Relaxed structures from a DFT study of Os on Au's site at the coherent twin boundary on (111) in Au (Fm-3m)

They can include metastable forms and reference structures, such as a clean host or a free molecule. Learned potentials proposed many of the starting structures, and made any amorphous part.

A guest at one site (Au167Os, net moment 0.9 μB), relaxed in r2SCAN:
168
Lattice="8.7494 -5.0515 0 0 10.1029 0 0 0 33.4003" pbc="T T T"
Au 5.851 -3.378 2.385
Au 1.459 -0.843 2.37
Au 4.38 -0.845 2.356
Au 7.292 -0.836 2.356
Au 0 1.685 2.37
Au 2.899 1.674 2.385
Au 5.827 1.681 2.356
Au 1.458 4.216 2.356
Au 4.369 4.206 2.356
Au 7.29 4.209 2.37
Au 2.922 6.733 2.356
Au 0 6.756 2.385
Au 2.95 -1.703 4.725
Au 5.852 -1.688 4.747
Au 4.362 0.828 4.747
Au 7.285 0.86 4.747
Au 5.8 3.348 4.725
Au 0 3.406 4.725
Au 2.898 3.364 4.747
Au 1.464 5.911 4.747
Au 4.387 5.879 4.747
Au 7.318 -4.225 4.78
Au 1.432 0.827 4.78
Au 0 8.45 4.78
Au 7.322 -2.561 7.128
Au 4.378 -2.528 7.128
Os 0 0 7.128
Au 2.87 -0.009 7.128
Au 5.833 0 7.128
Au 1.428 2.49 7.128
Au 4.371 2.524 7.128
Au 7.307 2.57 7.128
Au 5.879 5.043 7.128
Au 0 5.055 7.128
Au 2.916 5.051 7.128
Au 1.443 7.621 7.128
Au 7.318 -4.225 9.477
Au 2.95 -1.703 9.532
Au 5.852 -1.688 9.51
Au 1.432 0.827 9.477
Au 4.362 0.828 9.51
Au 7.285 0.86 9.51
Au 5.8 3.348 9.532
Au 0 3.406 9.532
Au 2.898 3.364 9.51
Au 1.464 5.911 9.51
Au 4.387 5.879 9.51
Au 0 8.45 9.477
Au 5.851 -3.378 11.872
Au 1.459 -0.843 11.886
Au 4.38 -0.845 11.901
Au 7.292 -0.836 11.901
Au 0 1.685 11.886
Au 2.899 1.674 11.872
Au 5.827 1.681 11.901
Au 1.458 4.216 11.901
Au 4.369 4.206 11.901
Au 7.29 4.209 11.886
Au 2.922 6.733 11.901
Au 0 6.756 11.872
Au 4.381 -2.529 14.276
Au 7.292 -2.526 14.275
Au 0 0 14.274
Au 2.916 -0.001 14.275
Au 5.833 0 14.279
Au 1.457 2.526 14.275
Au 4.369 2.522 14.276
Au 7.291 2.527 14.275
Au 0 5.058 14.276
Au 2.916 5.051 14.279
Au 5.834 5.051 14.275
Au 1.459 7.578 14.275
Au 7.291 -4.21 16.659
Au 2.916 -1.684 16.661
Au 5.833 -1.684 16.661
Au 1.458 0.842 16.659
Au 4.374 0.841 16.661
Au 7.291 0.842 16.661
Au 0 3.367 16.661
Au 2.916 3.368 16.661
Au 5.833 3.368 16.661
Au 1.458 5.894 16.661
Au 4.375 5.893 16.661
Au 0 8.419 16.659
Au 5.833 -3.368 19.046
Au 1.457 -0.841 19.047
Au 4.375 -0.843 19.047
Au 7.292 -0.842 19.047
Au 0 1.683 19.047
Au 2.916 1.684 19.046
Au 5.832 1.684 19.047
Au 1.457 4.21 19.047
Au 4.375 4.209 19.047
Au 7.292 4.21 19.047
Au 0 6.735 19.046
Au 2.917 6.736 19.047
Au 4.375 -2.526 21.433
Au 7.291 -2.526 21.431
Au 0 0 21.432
Au 2.917 0 21.431
Au 5.833 0 21.43
Au 1.459 2.526 21.431
Au 4.374 2.525 21.433
Au 7.291 2.525 21.431
Au 0 5.052 21.433
Au 2.916 5.051 21.43
Au 5.833 5.052 21.431
Au 1.458 7.577 21.431
Au 7.292 -4.21 23.828
Au 2.916 -1.684 23.828
Au 5.833 -1.683 23.828
Au 1.457 0.841 23.828
Au 4.375 0.842 23.828
Au 7.291 0.842 23.828
Au 0 3.367 23.828
Au 2.916 3.368 23.828
Au 5.833 3.368 23.828
Au 1.459 5.893 23.828
Au 4.374 5.893 23.828
Au 0 8.42 23.828
Au 4.375 -2.526 26.223
Au 7.291 -2.526 26.225
Au 0 0 26.225
Au 2.917 0 26.225
Au 5.833 0 26.227
Au 1.459 2.526 26.225
Au 4.374 2.525 26.223
Au 7.291 2.525 26.225
Au 0 5.052 26.223
Au 2.916 5.051 26.227
Au 5.833 5.052 26.225
Au 1.458 7.577 26.225
Au 5.833 -3.368 28.611
Au 1.457 -0.841 28.61
Au 4.375 -0.843 28.61
Au 7.292 -0.842 28.61
Au 0 1.683 28.61
Au 2.916 1.684 28.611
Au 5.832 1.684 28.61
Au 1.457 4.21 28.61
Au 4.375 4.209 28.61
Au 7.292 4.21 28.61
Au 0 6.735 28.611
Au 2.917 6.736 28.61
Au 7.291 -4.21 30.998
Au 2.916 -1.684 30.996
Au 5.833 -1.684 30.995
Au 1.458 0.842 30.998
Au 4.374 0.841 30.995
Au 7.291 0.842 30.995
Au 0 3.367 30.996
Au 2.916 3.368 30.995
Au 5.833 3.368 30.996
Au 1.458 5.894 30.995
Au 4.375 5.893 30.995
Au 0 8.419 30.998
Au 4.381 -2.529 33.381
Au 7.292 -2.526 33.382
Au 0 0 33.383
Au 2.916 -0.001 33.382
Au 5.833 0 33.378
Au 1.457 2.526 33.382
Au 4.369 2.522 33.381
Au 7.291 2.527 33.382
Au 0 5.058 33.381
Au 2.916 5.051 33.378
Au 5.834 5.051 33.382
Au 1.459 7.578 33.382

A guest at one site (Au167Os, net moment 1.2 μB), relaxed in r2SCAN:
168
Lattice="8.7494 -5.0515 0 0 10.1029 0 0 0 33.4003" pbc="T T T"
Au 7.306 -2.534 -0.002
Au 4.36 2.517 -0.002
Au 1.458 7.594 -0.002
Au 4.406 -0.86 2.34
Au 1.458 4.245 2.34
Au 7.26 4.192 2.34
Au 1.458 -0.815 2.392
Au 7.309 -0.845 2.363
Au 0.023 1.67 2.392
Au 2.893 1.67 2.392
Au 5.822 1.67 2.363
Au 8.743 1.701 2.363
Au 4.357 4.207 2.363
Au 5.844 6.721 2.363
Au 2.923 6.752 2.363
Au 7.334 -4.21 4.734
Au 5.832 -1.684 4.733
Au 2.896 -1.647 4.734
Os 1.458 0.842 4.724
Au 4.332 0.841 4.734
Au 7.291 0.842 4.736
Au 0.022 3.331 4.734
Au 2.895 3.331 4.734
Au 5.833 3.368 4.733
Au 1.458 5.893 4.733
Au 4.375 5.893 4.736
Au 0.021 8.456 4.734
Au 7.255 -2.505 7.136
Au 0.03 0.017 7.084
Au 2.886 0.017 7.084
Au 5.818 0.013 7.118
Au 8.745 -0.019 7.118
Au 1.458 2.491 7.084
Au 4.411 2.547 7.136
Au 7.31 2.532 7.118
Au 2.92 5.032 7.118
Au 5.848 5.065 7.118
Au 1.458 7.536 7.136
Au 4.356 7.583 7.118
Au 2.918 -1.676 9.505
Au 5.832 -1.683 9.518
Au 1.458 0.842 9.513
Au 4.369 0.836 9.505
Au 7.291 0.842 9.51
Au 0.008 3.365 9.505
Au 2.909 3.365 9.505
Au 5.834 3.368 9.518
Au 8.748 3.376 9.505
Au 1.458 5.892 9.518
Au 4.375 5.893 9.51
Au 7.297 5.888 9.505
Au 5.832 -3.368 11.894
Au 8.749 -3.367 11.894
Au 4.375 -0.842 11.898
Au 7.291 -0.841 11.894
Au 2.917 1.684 11.894
Au 5.834 1.683 11.894
Au 1.458 4.209 11.898
Au 4.375 4.21 11.894
Au 7.291 4.21 11.898
Au -0.001 6.735 11.894
Au 2.917 6.735 11.894
Au 1.458 9.26 11.894
Au 7.291 -2.526 14.278
Au 0 0 14.28
Au 2.917 0 14.28
Au 5.833 0.002 14.282
Au 8.748 -0.001 14.282
Au 1.458 2.526 14.28
Au 4.375 2.526 14.278
Au 7.293 2.525 14.282
Au 2.918 5.05 14.282
Au 5.833 5.054 14.282
Au 1.458 7.577 14.278
Au 4.373 7.576 14.282
Au 7.292 -4.209 16.666
Au 2.916 -1.684 16.666
Au 5.833 -1.684 16.662
Au 1.458 0.842 16.663
Au 4.374 0.843 16.666
Au 7.291 0.842 16.668
Au 0 3.367 16.666
Au 2.917 3.367 16.666
Au 5.833 3.368 16.662
Au 1.458 5.893 16.662
Au 4.375 5.893 16.668
Au 0.001 8.419 16.666
Au 5.833 -3.366 19.05
Au 1.458 -0.841 19.051
Au 4.375 -0.842 19.05
Au 7.29 -0.843 19.05
Au 0.001 1.683 19.051
Au 2.915 1.683 19.051
Au 5.832 1.685 19.05
Au 1.458 4.21 19.05
Au 4.375 4.209 19.05
Au 7.291 4.209 19.05
Au 0.001 6.735 19.05
Au 2.915 6.735 19.05
Au 4.374 -2.526 21.435
Au 7.292 -2.526 21.435
Au 0 0 21.436
Au 2.917 0 21.436
Au 5.833 0.001 21.435
Au 1.458 2.526 21.436
Au 4.374 2.526 21.435
Au 7.292 2.525 21.435
Au -0.001 5.051 21.435
Au 2.917 5.051 21.435
Au 5.833 5.052 21.435
Au 1.458 7.578 21.435
Au 7.291 -4.209 23.832
Au 2.916 -1.684 23.832
Au 5.833 -1.684 23.828
Au 1.458 0.842 23.831
Au 4.375 0.842 23.832
Au 7.291 0.842 23.834
Au -0.001 3.368 23.832
Au 2.917 3.368 23.832
Au 5.833 3.368 23.828
Au 1.458 5.894 23.828
Au 4.375 5.893 23.834
Au 0 8.419 23.832
Au 4.376 -2.525 26.227
Au 7.291 -2.526 26.228
Au 0 0 26.227
Au 2.916 0 26.227
Au 5.833 -0.001 26.227
Au 1.458 2.525 26.227
Au 4.374 2.526 26.228
Au 7.29 2.527 26.227
Au 0.001 5.052 26.227
Au 2.915 5.052 26.227
Au 5.833 5.05 26.227
Au 1.458 7.578 26.228
Au 5.834 -3.369 28.611
Au 1.458 -0.841 28.614
Au 4.375 -0.842 28.613
Au 7.292 -0.842 28.611
Au 0.001 1.683 28.614
Au 2.916 1.683 28.614
Au 5.832 1.683 28.611
Au 1.458 4.209 28.613
Au 4.373 4.209 28.611
Au 7.291 4.21 28.613
Au 0 6.736 28.611
Au 2.917 6.736 28.611
Au 7.292 -4.21 30.999
Au 2.916 -1.683 30.999
Au 5.838 -1.687 30.996
Au 1.458 0.842 31.001
Au 4.374 0.842 30.999
Au 7.291 0.842 30.991
Au 0.001 3.367 30.999
Au 2.916 3.367 30.999
Au 5.828 3.365 30.996
Au 1.458 5.899 30.996
Au 4.375 5.893 30.991
Au 0 8.42 30.999
Au 4.381 -2.529 33.371
Au 2.918 -0.001 33.386
Au 5.839 -0.003 33.371
Au 1.458 2.527 33.386
Au 7.285 2.522 33.371
Au 5.827 5.048 33.371
Au 0 5.059 33.371
Au 2.917 5.059 33.371
Au 8.748 5.051 33.386

A guest at one site (Au167Os, net moment 1 μB), relaxed in r2SCAN:
168
Lattice="8.7494 -5.0515 0 0 10.1029 0 0 0 33.4003" pbc="T T T"
Au 2.916 0.029 0.013
Au 1.483 2.511 0.013
Au 4.35 2.511 0.013
Au 5.833 -3.368 2.352
Au 1.48 -0.805 2.352
Au 4.353 -0.805 2.352
Au 7.291 -0.842 2.352
Au 0.043 1.684 2.352
Os 2.916 1.684 2.352
Au 5.79 1.684 2.352
Au 1.48 4.172 2.352
Au 4.353 4.172 2.352
Au 7.291 4.21 2.352
Au 0 6.735 2.352
Au 2.916 6.735 2.352
Au 7.304 -4.194 4.721
Au 5.813 -1.681 4.721
Au 8.716 -1.665 4.746
Au 1.483 0.856 4.691
Au 4.349 0.856 4.691
Au 7.279 0.858 4.721
Au 2.916 3.338 4.691
Au 5.866 3.387 4.746
Au 1.451 5.875 4.721
Au 4.382 5.875 4.721
Au 0.02 8.422 4.721
Au 2.916 8.381 4.746
Au 7.284 -2.52 7.127
Au 0.017 0.01 7.094
Au 2.916 -0.002 7.11
Au 5.816 0.01 7.094
Au 8.74 0.003 7.127
Au 1.456 2.527 7.11
Au 4.377 2.527 7.11
Au 7.298 2.532 7.127
Au 2.916 5.031 7.094
Au 5.842 5.054 7.127
Au 1.46 7.568 7.127
Au 4.373 7.568 7.127
Au 2.916 -1.684 9.516
Au 5.834 -1.682 9.511
Au 1.459 0.842 9.507
Au 4.374 0.842 9.507
Au 7.29 0.84 9.511
Au 0 3.368 9.516
Au 2.916 3.367 9.507
Au 5.833 3.368 9.516
Au 8.748 3.37 9.511
Au 1.461 5.894 9.511
Au 4.372 5.894 9.511
Au 7.292 5.891 9.511
Au 5.833 -3.368 11.901
Au 1.457 -0.842 11.894
Au 4.375 -0.842 11.894
Au 7.291 -0.842 11.899
Au -0.001 1.683 11.894
Au 2.916 1.684 11.894
Au 5.834 1.683 11.894
Au 1.458 4.21 11.894
Au 4.375 4.21 11.894
Au 7.292 4.21 11.899
Au 0 6.735 11.901
Au 2.916 6.735 11.899
Au 4.374 -2.524 14.283
Au 7.293 -2.526 14.283
Au 0 0 14.281
Au 2.916 0 14.28
Au 5.832 0 14.281
Au 1.459 2.526 14.28
Au 4.374 2.526 14.28
Au 7.289 2.525 14.283
Au 0.001 5.05 14.283
Au 2.916 5.051 14.281
Au 5.832 5.05 14.283
Au 1.459 7.579 14.283
Au 7.291 -4.21 16.667
Au 2.916 -1.684 16.669
Au 5.833 -1.683 16.667
Au 1.459 0.842 16.666
Au 4.374 0.842 16.666
Au 7.291 0.841 16.667
Au 0 3.368 16.669
Au 2.916 3.367 16.666
Au 5.833 3.368 16.669
Au 1.459 5.893 16.667
Au 4.374 5.893 16.667
Au 0 8.42 16.667
Au 5.833 -3.368 19.053
Au 1.458 -0.841 19.052
Au 4.375 -0.841 19.052
Au 7.292 -0.842 19.053
Au 0 1.683 19.052
Au 2.916 1.684 19.052
Au 5.833 1.683 19.052
Au 1.459 4.21 19.052
Au 4.374 4.21 19.052
Au 7.29 4.209 19.053
Au 0 6.735 19.053
Au 2.916 6.736 19.053
Au 4.374 -2.525 21.438
Au 7.292 -2.526 21.438
Au -0.001 0 21.437
Au 2.916 0.001 21.437
Au 5.834 0 21.437
Au 1.459 2.525 21.437
Au 4.374 2.525 21.437
Au 7.291 2.526 21.438
Au 0 5.051 21.438
Au 2.916 5.052 21.437
Au 5.833 5.051 21.438
Au 1.459 7.578 21.438
Au 7.292 -4.211 23.834
Au 2.916 -1.684 23.836
Au 5.834 -1.683 23.834
Au 1.459 0.842 23.834
Au 4.374 0.842 23.834
Au 7.291 0.841 23.834
Au 0 3.368 23.836
Au 2.916 3.367 23.834
Au 5.833 3.368 23.836
Au 1.46 5.893 23.834
Au 4.373 5.893 23.834
Au -0.001 8.42 23.834
Au 4.375 -2.525 26.23
Au 7.292 -2.527 26.23
Au 0 0 26.232
Au 2.916 0.001 26.232
Au 5.833 0 26.232
Au 1.459 2.525 26.232
Au 4.374 2.525 26.232
Au 7.291 2.525 26.23
Au 0.001 5.051 26.23
Au 2.916 5.051 26.232
Au 5.832 5.051 26.23
Au 1.458 7.578 26.23
Au 5.833 -3.368 28.61
Au 1.459 -0.84 28.617
Au 4.374 -0.84 28.617
Au 7.297 -0.845 28.615
Au 0.002 1.683 28.617
Au 2.916 1.684 28.619
Au 5.831 1.683 28.617
Au 1.459 4.208 28.617
Au 4.374 4.208 28.617
Au 7.285 4.206 28.615
Au 0 6.735 28.61
Au 2.916 6.742 28.615
Au 2.916 -1.666 31.018
Au 5.839 -1.688 30.989
Au 1.457 0.841 31.007
Au 4.376 0.841 31.007
Au 7.298 0.838 30.989
Au 0.016 3.359 31.018
Au 2.916 3.369 31.007
Au 5.817 3.359 31.018
Au 8.743 3.364 30.989
Au 1.458 5.901 30.989
Au 4.375 5.901 30.989
Au 7.285 5.89 30.989
Au 4.382 -2.507 33.382
Au 7.304 -2.541 33.382
Au 5.866 -0.019 33.357
Au 7.279 2.51 33.382
Au 0.02 5.048 33.382
Au 5.813 5.048 33.382
Au 8.716 5.032 33.357
Au 2.916 5.09 33.357
Au 1.451 7.596 33.382

A guest at one site (Au167Os, net moment 1 μB), relaxed in r2SCAN:
168
Lattice="8.7494 -5.0515 0 0 10.1029 0 0 0 33.4003" pbc="T T T"
Au 7.284 -0.861 2.339
Au 1.433 -0.827 2.308
Au 4.362 -0.826 2.339
Au 0 1.655 2.308
Au 5.853 1.687 2.339
Au 1.465 4.191 2.339
Au 4.387 4.225 2.339
Au 7.316 4.224 2.308
Au 2.897 6.738 2.339
Au 5.799 -3.348 2.364
Au 2.95 1.703 2.364
Au 0 6.696 2.364
Au 7.29 -4.209 4.715
Au 2.9 -1.675 4.702
Au 5.827 -1.68 4.732
Au 1.46 0.843 4.715
Au 4.381 0.845 4.732
Au 7.291 0.834 4.732
Au 0 3.349 4.702
Au 2.923 3.372 4.732
Au 5.849 3.377 4.702
Au 1.459 5.886 4.732
Au 4.368 5.897 4.732
Au 0 8.418 4.715
Au 4.37 -2.523 7.117
Au 7.292 -2.526 7.115
Au 0 0 7.112
Au 2.916 0 7.115
Au 5.833 0 7.122
Au 1.458 2.525 7.115
Au 4.379 2.528 7.117
Au 7.291 2.527 7.115
Au 0 5.046 7.117
Au 2.916 5.051 7.122
Au 5.834 5.051 7.115
Au 1.458 7.578 7.115
Au 7.291 -4.21 9.511
Au 2.916 -1.683 9.512
Au 5.833 -1.684 9.515
Au 1.458 0.842 9.511
Au 4.374 0.842 9.515
Au 7.291 0.842 9.515
Au 0 3.367 9.512
Au 2.916 3.367 9.515
Au 5.834 3.368 9.512
Au 1.458 5.894 9.515
Au 4.375 5.893 9.515
Au 0 8.419 9.511
Au 5.833 -3.368 11.898
Au 1.458 -0.841 11.897
Au 4.374 -0.843 11.899
Au 7.293 -0.842 11.899
Au 0 1.683 11.897
Au 2.917 1.684 11.898
Au 5.832 1.685 11.899
Au 1.457 4.209 11.899
Au 4.376 4.208 11.899
Au 7.292 4.21 11.897
Au 0 6.735 11.898
Au 2.917 6.737 11.899
Au 4.375 -2.526 14.288
Au 7.291 -2.526 14.284
Au 0 0 14.283
Au 2.917 0 14.284
Au 5.833 0 14.282
Au 1.458 2.526 14.284
Au 4.374 2.525 14.288
Au 7.291 2.526 14.284
Au 0 5.052 14.288
Au 2.916 5.051 14.282
Au 5.833 5.051 14.284
Au 1.458 7.577 14.284
Au 7.292 -4.21 16.669
Au 2.916 -1.684 16.67
Au 5.834 -1.683 16.67
Au 1.458 0.842 16.669
Au 4.375 0.841 16.67
Au 7.29 0.843 16.67
Au 0 3.367 16.67
Au 2.915 3.368 16.67
Au 5.833 3.368 16.67
Au 1.459 5.894 16.67
Au 4.375 5.892 16.67
Au 0 8.42 16.669
Au 5.832 -3.367 19.054
Au 1.457 -0.841 19.055
Au 4.374 -0.843 19.056
Au 7.292 -0.842 19.056
Au 0 1.683 19.055
Au 2.918 1.684 19.054
Au 5.832 1.685 19.056
Au 1.457 4.21 19.056
Au 4.375 4.208 19.056
Au 7.292 4.21 19.055
Au 0 6.734 19.054
Au 2.917 6.736 19.056
Au 4.376 -2.526 21.443
Au 7.292 -2.526 21.44
Au 0 0 21.442
Au 2.916 0 21.44
Au 5.833 0 21.438
Au 1.458 2.525 21.44
Au 4.374 2.525 21.443
Au 7.291 2.526 21.44
Au 0 5.052 21.443
Au 2.916 5.051 21.438
Au 5.834 5.051 21.44
Au 1.458 7.578 21.44
Au 7.292 -4.21 23.838
Au 2.917 -1.684 23.839
Au 5.833 -1.684 23.836
Au 1.457 0.841 23.838
Au 4.375 0.842 23.836
Au 7.291 0.842 23.836
Au 0 3.368 23.839
Au 2.916 3.368 23.836
Au 5.833 3.368 23.839
Au 1.458 5.893 23.836
Au 4.375 5.893 23.836
Au 0 8.42 23.838
Au 4.381 -2.529 26.234
Au 7.292 -2.527 26.235
Au 0 0 26.237
Au 2.915 0 26.235
Au 5.833 0 26.228
Au 1.457 2.525 26.235
Au 4.369 2.522 26.234
Au 7.292 2.527 26.235
Au 0 5.058 26.234
Au 2.916 5.051 26.228
Au 5.835 5.051 26.235
Au 1.458 7.579 26.235
Au 5.849 -3.377 28.636
Au 1.459 -0.843 28.625
Au 4.381 -0.845 28.607
Au 7.291 -0.835 28.607
Au 0 1.685 28.625
Au 2.901 1.675 28.636
Au 5.827 1.68 28.607
Au 1.458 4.217 28.607
Au 4.368 4.206 28.607
Au 7.29 4.209 28.625
Au 2.923 6.731 28.607
Au 0 6.754 28.636
Au 7.316 -4.224 31.032
Au 2.95 -1.703 30.975
Au 5.853 -1.687 31
Au 1.433 0.828 31.032
Au 4.362 0.826 31
Au 7.284 0.861 31
Au 5.799 3.348 30.975
Au 0 3.407 30.975
Au 2.897 3.364 31
Au 1.465 5.912 31
Au 4.387 5.878 31
Au 0 8.448 31.032
Au 7.313 -2.563 33.37
Au 4.375 -2.526 33.37
Os 0 0 33.37
Au 2.873 0 33.37
Au 5.833 0 33.369
Au 1.437 2.488 33.37
Au 4.375 2.526 33.37
Au 7.313 2.563 33.37
Au 0 5.051 33.37
Au 2.916 5.051 33.369
Au 5.876 5.051 33.37
Au 1.437 7.615 33.37
